Relaxed structures from a DFT study of HBr adsorbed on bare Si0.5Ge0.5(100), with buckled dimers (p(2×2))

They can include metastable forms and reference structures, such as a clean host or a free molecule. Learned potentials proposed many of the starting structures, and made any amorphous part.

A slab (BrGe28H17Si28), relaxed in r2SCAN+rVV10 with the first 32 atoms held:
74
Lattice="11.0667 0 0 0 11.0667 0 0 0 27" pbc="T T F"
H 3.598 0.842 5.015
H 9.121 0.841 5.006
H 4.704 1.916 5.021
H 10.257 1.954 5.036
H 0.807 3.582 5.037
H 6.372 3.599 5.017
H 1.93 4.685 5.029
H 7.483 4.721 5.046
H 9.133 6.326 5.044
H 3.584 6.371 5
H 4.724 7.489 5.036
H 10.237 7.505 5.044
H 0.831 9.102 5.049
H 6.342 9.119 5.042
H 1.928 10.234 5.017
H 7.467 10.225 5.018
Ge 2.767 0 5.959
Ge 8.3 0 5.959
Si 0 2.767 5.959
Ge 5.533 2.767 5.959
Ge 2.767 5.533 5.959
Si 8.3 5.533 5.959
Si 0 8.3 5.959
Si 5.533 8.3 5.959
Si 1.383 1.383 7.343
Ge 6.917 1.383 7.343
Si 4.15 4.15 7.343
Ge 9.683 4.15 7.343
Si 1.383 6.917 7.343
Si 6.917 6.917 7.343
Ge 4.15 9.683 7.343
Ge 9.683 9.683 7.343
Si 2.707 2.829 8.669
Si 0.035 5.529 8.709
Ge 5.545 5.511 8.728
Ge 2.768 8.264 8.74
Si 8.245 8.32 8.685
Si 5.548 11.051 8.713
Ge 0.009 0.04 8.758
Ge 8.341 2.723 8.79
Ge 4.095 1.392 9.958
Ge 9.636 6.921 9.989
Si 1.399 9.68 10.048
Si 1.352 4.144 10.139
Si 6.961 4.148 10.08
Si 9.731 1.383 10.23
Ge 4.181 6.902 10.217
Ge 6.897 9.677 10.177
Si 2.771 11.054 11.34
Ge 5.514 2.754 11.387
Si 8.291 5.536 11.39
Ge 0.009 8.311 11.387
Si 0.004 2.795 11.577
Ge 2.697 5.535 11.614
Si 5.556 8.279 11.636
Ge 8.379 11.028 11.642
Si 1.412 1.298 12.789
Si 4.037 9.677 12.825
Ge 9.624 4.248 12.896
Si 7.065 6.92 12.903
Ge 7.032 1.526 12.996
Ge 4.157 4.115 12.975
Ge 1.342 7.057 12.985
Si 9.658 9.483 12.994
Si 5 0.545 13.628
Si 0.66 10.305 13.614
Si 6.298 4.868 13.666
Ge 3.24 2.15 14.106
Si 10.518 6.117 14.115
Ge 7.946 3.284 14.53
Ge 8.706 7.823 14.536
Ge 2.387 8.809 14.468
H 2.959 2.338 15.6
Br 0.147 5.329 16.123

A slab (BrGe28H17Si28), relaxed in r2SCAN+rVV10 with the first 32 atoms held:
74
Lattice="11.0667 0 0 0 11.0667 0 0 0 27" pbc="T T F"
H 3.598 0.842 5.015
H 9.121 0.841 5.006
H 4.704 1.916 5.021
H 10.257 1.954 5.036
H 0.807 3.582 5.037
H 6.372 3.599 5.017
H 1.93 4.685 5.029
H 7.483 4.721 5.046
H 9.133 6.326 5.044
H 3.584 6.371 5
H 4.724 7.489 5.036
H 10.237 7.505 5.044
H 0.831 9.102 5.049
H 6.342 9.119 5.042
H 1.928 10.234 5.017
H 7.467 10.225 5.018
Ge 2.767 0 5.959
Ge 8.3 0 5.959
Si 0 2.767 5.959
Ge 5.533 2.767 5.959
Ge 2.767 5.533 5.959
Si 8.3 5.533 5.959
Si 0 8.3 5.959
Si 5.533 8.3 5.959
Si 1.383 1.383 7.343
Ge 6.917 1.383 7.343
Si 4.15 4.15 7.343
Ge 9.683 4.15 7.343
Si 1.383 6.917 7.343
Si 6.917 6.917 7.343
Ge 4.15 9.683 7.343
Ge 9.683 9.683 7.343
Si 2.713 2.818 8.672
Si 0.044 5.53 8.706
Ge 5.55 5.514 8.729
Ge 2.775 8.253 8.738
Si 8.249 8.32 8.69
Si 5.539 11.051 8.711
Ge 11.064 0.043 8.76
Ge 8.345 2.724 8.787
Ge 4.117 1.405 9.98
Ge 9.633 6.902 9.996
Si 1.417 9.692 10.025
Si 1.354 4.143 10.128
Si 6.957 4.136 10.071
Si 9.724 1.388 10.241
Ge 4.182 6.902 10.231
Ge 6.891 9.682 10.167
Si 2.761 11.055 11.338
Ge 5.512 2.784 11.4
Si 8.263 5.548 11.39
Ge 0.004 8.342 11.372
Ge 8.308 0.012 11.645
Si 0.023 2.793 11.573
Ge 2.762 5.448 11.614
Si 5.576 8.279 11.64
Si 1.506 1.388 12.814
Si 4.131 9.772 12.801
Ge 9.566 4.161 12.919
Si 7.011 6.844 12.889
Ge 1.358 6.957 12.946
Ge 6.97 1.561 13.037
Ge 4.173 4.012 13.011
Si 9.6 9.516 12.954
Si 4.846 0.758 13.647
Si 0.515 10.509 13.589
Si 10.288 6.274 13.678
Si 6.059 5.043 14.09
Ge 2.287 8.912 14.08
Ge 3.127 2.258 14.502
Ge 8.627 7.856 14.475
Ge 7.856 3.32 14.602
H 2.536 8.713 15.577
Br 5.351 5.869 16.084

A slab (BrGe28H17Si28), relaxed in r2SCAN+rVV10 with the first 32 atoms held:
74
Lattice="11.0667 0 0 0 11.0667 0 0 0 27" pbc="T T F"
H 3.598 0.842 5.015
H 9.121 0.841 5.006
H 4.704 1.916 5.021
H 10.257 1.954 5.036
H 0.807 3.582 5.037
H 6.372 3.599 5.017
H 1.93 4.685 5.029
H 7.483 4.721 5.046
H 9.133 6.326 5.044
H 3.584 6.371 5
H 4.724 7.489 5.036
H 10.237 7.505 5.044
H 0.831 9.102 5.049
H 6.342 9.119 5.042
H 1.928 10.234 5.017
H 7.467 10.225 5.018
Ge 2.767 0 5.959
Ge 8.3 0 5.959
Si 0 2.767 5.959
Ge 5.533 2.767 5.959
Ge 2.767 5.533 5.959
Si 8.3 5.533 5.959
Si 0 8.3 5.959
Si 5.533 8.3 5.959
Si 1.383 1.383 7.343
Ge 6.917 1.383 7.343
Si 4.15 4.15 7.343
Ge 9.683 4.15 7.343
Si 1.383 6.917 7.343
Si 6.917 6.917 7.343
Ge 4.15 9.683 7.343
Ge 9.683 9.683 7.343
Si 2.711 2.817 8.667
Si 0.045 5.527 8.704
Ge 5.551 5.52 8.723
Ge 2.768 8.257 8.74
Si 8.243 8.324 8.688
Si 5.535 11.063 8.721
Ge -0.001 0.039 8.76
Ge 8.346 2.72 8.79
Ge 4.125 1.44 9.994
Ge 9.657 6.932 9.985
Si 1.443 9.723 10.036
Si 1.344 4.125 10.122
Si 6.974 4.164 10.062
Si 9.714 1.366 10.244
Ge 4.175 6.892 10.224
Ge 6.883 9.675 10.169
Si 2.799 0.003 11.355
Ge 5.594 2.787 11.41
Si 8.305 5.56 11.382
Ge 0.02 8.365 11.371
Si 0.032 2.751 11.569
Ge 2.756 5.424 11.596
Si 5.543 8.282 11.637
Ge 8.3 11.056 11.66
Si 1.488 1.332 12.831
Si 4.122 9.781 12.817
Ge 9.56 4.099 12.907
Si 6.995 6.849 12.871
Ge 1.333 6.921 12.915
Ge 6.857 1.469 13.004
Si 9.574 9.474 12.965
Ge 4.049 3.916 13.053
Si 6.166 4.782 13.625
Si 0.505 10.441 13.574
Si 10.28 6.207 13.672
Si 4.957 0.492 14.1
Ge 2.285 8.854 14.059
Ge 7.828 3.22 14.53
Ge 8.621 7.798 14.499
Ge 3.104 2.144 14.568
H 2.519 8.646 15.558
Br 5.651 10.71 16.084

A slab (BrGe28H17Si28), relaxed in r2SCAN+rVV10 with the first 32 atoms held:
74
Lattice="11.0667 0 0 0 11.0667 0 0 0 27" pbc="T T F"
H 3.598 0.842 5.015
H 9.121 0.841 5.006
H 4.704 1.916 5.021
H 10.257 1.954 5.036
H 0.807 3.582 5.037
H 6.372 3.599 5.017
H 1.93 4.685 5.029
H 7.483 4.721 5.046
H 9.133 6.326 5.044
H 3.584 6.371 5
H 4.724 7.489 5.036
H 10.237 7.505 5.044
H 0.831 9.102 5.049
H 6.342 9.119 5.042
H 1.928 10.234 5.017
H 7.467 10.225 5.018
Ge 2.767 0 5.959
Ge 8.3 0 5.959
Si 0 2.767 5.959
Ge 5.533 2.767 5.959
Ge 2.767 5.533 5.959
Si 8.3 5.533 5.959
Si 0 8.3 5.959
Si 5.533 8.3 5.959
Si 1.383 1.383 7.343
Ge 6.917 1.383 7.343
Si 4.15 4.15 7.343
Ge 9.683 4.15 7.343
Si 1.383 6.917 7.343
Si 6.917 6.917 7.343
Ge 4.15 9.683 7.343
Ge 9.683 9.683 7.343
Si 2.712 2.825 8.675
Si 0.048 5.518 8.7
Ge 5.549 5.516 8.725
Ge 2.769 8.257 8.742
Si 8.242 8.324 8.687
Si 5.532 11.059 8.717
Ge 0.006 0.026 8.766
Ge 8.348 2.728 8.782
Ge 4.079 1.383 9.985
Ge 9.618 6.877 9.964
Si 6.93 4.112 10.067
Si 1.367 4.157 10.142
Si 1.401 9.661 10.063
Si 9.74 1.399 10.222
Ge 4.19 6.911 10.221
Ge 6.894 9.693 10.173
Ge 5.486 2.765 11.4
Si 8.249 5.533 11.359
Ge 11.017 8.28 11.374
Si 2.741 11.038 11.384
Ge 8.313 0.055 11.625
Si 0.049 2.777 11.569
Ge 2.774 5.484 11.627
Si 5.533 8.331 11.639
Si 6.948 6.835 12.829
Si 1.535 1.42 12.869
Ge 9.597 4.179 12.865
Si 9.735 9.665 12.897
Si 4.075 9.768 12.867
Ge 6.989 1.591 13.04
Ge 4.191 4.036 13.011
Ge 1.519 7.113 12.989
Si 4.87 0.756 13.628
Si 10.541 6.189 13.634
Si 0.745 10.446 13.616
Si 6.087 5.043 14.098
Ge 8.779 7.805 14.066
Ge 3.179 2.285 14.515
Ge 2.426 8.896 14.508
Ge 7.907 3.348 14.594
H 8.521 8.033 15.557
Br 5.41 5.888 16.09

A slab (BrGe28H17Si28), relaxed in r2SCAN+rVV10 with the first 32 atoms held:
74
Lattice="11.0667 0 0 0 11.0667 0 0 0 27" pbc="T T F"
H 3.598 0.842 5.015
H 9.121 0.841 5.006
H 4.704 1.916 5.021
H 10.257 1.954 5.036
H 0.807 3.582 5.037
H 6.372 3.599 5.017
H 1.93 4.685 5.029
H 7.483 4.721 5.046
H 9.133 6.326 5.044
H 3.584 6.371 5
H 4.724 7.489 5.036
H 10.237 7.505 5.044
H 0.831 9.102 5.049
H 6.342 9.119 5.042
H 1.928 10.234 5.017
H 7.467 10.225 5.018
Ge 2.767 0 5.959
Ge 8.3 0 5.959
Si 0 2.767 5.959
Ge 5.533 2.767 5.959
Ge 2.767 5.533 5.959
Si 8.3 5.533 5.959
Si 0 8.3 5.959
Si 5.533 8.3 5.959
Si 1.383 1.383 7.343
Ge 6.917 1.383 7.343
Si 4.15 4.15 7.343
Ge 9.683 4.15 7.343
Si 1.383 6.917 7.343
Si 6.917 6.917 7.343
Ge 4.15 9.683 7.343
Ge 9.683 9.683 7.343
Si 2.71 2.83 8.669
Si 0.04 5.528 8.703
Ge 5.549 5.514 8.724
Ge 2.773 8.252 8.741
Si 8.242 8.326 8.686
Si 5.537 11.063 8.718
Ge 0.005 0.032 8.761
Ge 8.348 2.716 8.789
Ge 4.1 1.417 9.98
Ge 9.642 6.921 9.978
Si 1.421 9.685 10.04
Si 1.349 4.143 10.134
Si 6.961 4.143 10.064
Si 9.729 1.374 10.241
Ge 4.188 6.897 10.227
Ge 6.885 9.682 10.173
Si 2.766 11.064 11.343
Ge 5.545 2.775 11.413
Si 8.279 5.552 11.366
Ge 11.064 8.329 11.388
Si 0.037 2.764 11.574
Ge 2.739 5.477 11.616
Si 5.544 8.3 11.643
Ge 8.335 11.047 11.653
Si 1.486 1.335 12.831
Si 4.056 9.739 12.82
Ge 9.604 4.183 12.876
Si 7.015 6.881 12.874
Ge 6.972 1.511 13.037
Ge 4.067 3.979 13.05
Ge 1.435 7.046 12.992
Si 9.622 9.497 12.986
Si 0.604 10.385 13.591
Si 4.851 0.682 13.666
Si 6.179 4.846 13.667
Si 10.381 6.28 13.658
Ge 2.356 8.89 14.395
Ge 3.108 2.182 14.538
Ge 7.891 3.305 14.549
Ge 8.662 7.804 14.498
H 3.972 8.461 15.725
Br 5.407 8.256 16.109

A slab (BrGe28H17Si28), relaxed in r2SCAN+rVV10 with the first 32 atoms held:
74
Lattice="11.0667 0 0 0 11.0667 0 0 0 27" pbc="T T F"
H 3.598 0.842 5.015
H 9.121 0.841 5.006
H 4.704 1.916 5.021
H 10.257 1.954 5.036
H 0.807 3.582 5.037
H 6.372 3.599 5.017
H 1.93 4.685 5.029
H 7.483 4.721 5.046
H 9.133 6.326 5.044
H 3.584 6.371 5
H 4.724 7.489 5.036
H 10.237 7.505 5.044
H 0.831 9.102 5.049
H 6.342 9.119 5.042
H 1.928 10.234 5.017
H 7.467 10.225 5.018
Ge 2.767 0 5.959
Ge 8.3 0 5.959
Si 0 2.767 5.959
Ge 5.533 2.767 5.959
Ge 2.767 5.533 5.959
Si 8.3 5.533 5.959
Si 0 8.3 5.959
Si 5.533 8.3 5.959
Si 1.383 1.383 7.343
Ge 6.917 1.383 7.343
Si 4.15 4.15 7.343
Ge 9.683 4.15 7.343
Si 1.383 6.917 7.343
Si 6.917 6.917 7.343
Ge 4.15 9.683 7.343
Ge 9.683 9.683 7.343
Si 2.711 2.827 8.671
Si 0.039 5.53 8.704
Ge 5.544 5.51 8.73
Ge 2.773 8.258 8.737
Si 8.245 8.322 8.691
Si 5.546 11.05 8.712
Ge 0.007 0.035 8.761
Ge 8.339 2.724 8.786
Ge 4.096 1.386 9.963
Ge 9.625 6.896 9.986
Si 1.401 9.666 10.045
Si 6.942 4.124 10.08
Si 1.358 4.154 10.134
Si 9.73 1.39 10.224
Ge 4.189 6.913 10.222
Ge 6.896 9.685 10.181
Si 2.763 11.043 11.337
Ge 5.487 2.754 11.402
Si 8.248 5.548 11.377
Ge 11.045 8.312 11.394
Ge 8.354 0.004 11.644
Si 0.007 2.808 11.56
Ge 2.723 5.521 11.614
Si 5.564 8.29 11.648
Si 1.419 1.319 12.775
Si 4.061 9.716 12.827
Ge 9.595 4.226 12.895
Si 7.035 6.876 12.883
Ge 7.054 1.593 13.025
Ge 4.227 4.142 12.961
Ge 1.443 7.089 13.026
Si 9.65 9.534 12.984
Si 5.012 0.609 13.6
Si 0.655 10.348 13.627
Si 10.368 6.337 13.657
Ge 3.245 2.201 14.084
Si 6.119 5.075 14.109
Ge 8.657 7.865 14.479
Ge 2.416 8.878 14.504
Ge 7.911 3.357 14.599
H 2.935 2.329 15.58
Br 5.376 5.848 16.105
